Trigonal Sr2CN2H2 from first principles

This crystal was derived from Sr2CN2F2 (P-3m1; itself a constructed crystal) by replacing F by H.

Method
HSE06: hybrid DFT (VASP), gave the structure
r2SCAN: meta-GGA DFT (VASP), relaxed for itself
RPA@r2SCAN: random-phase approximation (VASP), at the HSE06 geometry
PET-MAD-S 1.6: machine-learned potential, relaxed for itself

Computing times, on virtual CPUs of a shared Intel Xeon server
Method | k-points | One run
HSE06 (VASP) | 7×7×3 | not given
r2SCAN (VASP) | 8×8×3 | not given
mTASK (VASP) | 8×8×3 | not given
rSCAN (GPAW) | 8×8×3 | 3.7 min on 2 CPUs
RPA@r2SCAN (VASP) | n/a | not given
HSE06+BSE (VASP) | 9×9×4 | not given
PET-MAD-S 1.6 | n/a | under 1 s on 1 CPU
One run is the wall time to compute the 7-atom cell from scratch, at fixed geometry with those k-points, plus any analysis of its bands, orbitals and charges, which differs between methods. Semilocal runs correct the energies, forces and stresses of HSE06 (VASP) for a coarse k-mesh, and a single run's time leaves them out. The time of a method with +BSE in its name includes its semilocal bands and screening, but not the run whose gap it borrows. The RPA's time for a cell covers about twenty starts of its program, on the primitive cell and several k-meshes, which count as one run.

The formation energy's elemental references include diamond-cubic C. The RPA's numerical error is about 5 meV per atom in a crystal with a clear gap and 15 in one without, or at times three times that, so it doesn't resolve smaller differences.

Structure
Trigonal, P-3m1 (No. 164), with a = 4.055 Å, c = 8.356 Å
C 1a (0, 0, 0)
N 2c (0, 0, 0.147)
H 2d (2/3, 1/3, 0.406)
Sr 2d (1/3, 2/3, 0.295)

Sr has 4 H at 2.50 to 2.52 and 3 N at 2.65 Å.

Properties
Property | HSE06 | r2SCAN | RPA@r2SCAN | PET-MAD-S 1.6
Band gap (eV) | 4.15 | 3.39 | n/a | n/a
Formation energy (eV/atom) | −0.765 | −0.864 | −0.764 | −0.869
Volume per atom (Å³) | 17.00 | 16.98 | n/a | 16.84
Bulk modulus (GPa) | n/a | n/a | n/a | 48
Harmonic-mean electron mass (m_e) | 0.832 | 0.873 | n/a | n/a
Harmonic-mean hole mass (m_e) | 1.27 | 1.34 | n/a | n/a

In HSE06 the gap is indirect. mTASK in the program VASP disagrees on the band gap, giving 6.28 eV. Excitons were added by the Bethe-Salpeter equation (HSE06+BSE, in VASP), on PBEsol bands moved rigidly to the gap of HSE06. In tests, such excitons' binding energies lay up to 35% above those of published calculations. The ions are held still. In a polar crystal their screening weakens the real binding, at times severalfold if it is well under 1 eV. The equation's k-mesh and limited bands can put its refractive index 5% off, or 10% near the absorption edge. HSE06's gap is often 1 to 3 eV too narrow in a wide-gap crystal, and about 1 eV in a thin film, which puts the excitons too low by as much, and an index up to 15% too high. In HSE06+BSE, the lowest direct exciton's binding energy is 0.95 eV, the lowest bright exciton's energy is 3.91 eV and the mean refractive index at 589 nm is 2.01. The binding energy counts from the smallest direct gap, and that exciton is dark or weak.

Stability
At 0 K, PBEsol in the program VASP finds no imaginary vibration at the zone centre.